Relaxed structures: Pm-3m FeCo(110) on Pnma GdScO3(001)

4 cells of FeCo(110) on 1 of GdScO3(001), with [001] along [100]; the film is strained by +1.5% and −1.1% in the plane and −0.2% along its normal. The learned potential PET-MAD placed the film on the substrate, for up to three pairs of terminations. DFT then relaxed up to 6 Å on each side of the interface, with the rest of the substrate held and the rest of the film rigid, and the same atoms of each slab alone.

The strained slab of Pm-3m FeCo(110) alone (24 Co and 24 Fe atoms), relaxed in r2SCAN+rVV10:
48
Lattice="5.7402 0 0 0 7.9097 0 0 0 23.04" pbc="T T F"
Fe 0.925 0.006 6.537
Fe 3.795 0.006 6.537
Fe 0.925 3.961 6.537
Fe 3.795 3.961 6.537
Co 2.36 1.983 6.634
Co 5.23 1.983 6.634
Co 2.36 5.938 6.634
Co 5.23 5.938 6.634
Co 2.36 0.006 8.545
Co 5.23 0.006 8.545
Fe 0.925 1.983 8.521
Fe 3.795 1.983 8.521
Co 2.36 3.961 8.545
Co 5.23 3.961 8.545
Fe 0.925 5.938 8.521
Fe 3.795 5.938 8.521
Fe 0.925 0.005 10.532
Fe 3.795 0.005 10.532
Co 2.36 1.983 10.535
Co 5.23 1.983 10.535
Fe 0.925 3.96 10.532
Fe 3.795 3.96 10.532
Co 2.36 5.937 10.535
Co 5.23 5.937 10.535
Co 2.36 0.005 12.518
Co 5.23 0.005 12.518
Fe 0.925 1.983 12.518
Fe 3.795 1.983 12.518
Co 2.36 3.96 12.518
Co 5.23 3.96 12.518
Fe 0.925 5.937 12.518
Fe 3.795 5.937 12.518
Fe 0.925 0.005 14.513
Fe 3.795 0.005 14.513
Co 2.36 1.983 14.513
Co 5.23 1.983 14.513
Fe 0.925 3.96 14.513
Fe 3.795 3.96 14.513
Co 2.36 5.937 14.513
Co 5.23 5.937 14.513
Co 2.36 0.005 16.509
Co 5.23 0.005 16.509
Fe 0.925 1.983 16.509
Fe 3.795 1.983 16.509
Co 2.36 3.96 16.509
Co 5.23 3.96 16.509
Fe 0.925 5.937 16.509
Fe 3.795 5.937 16.509
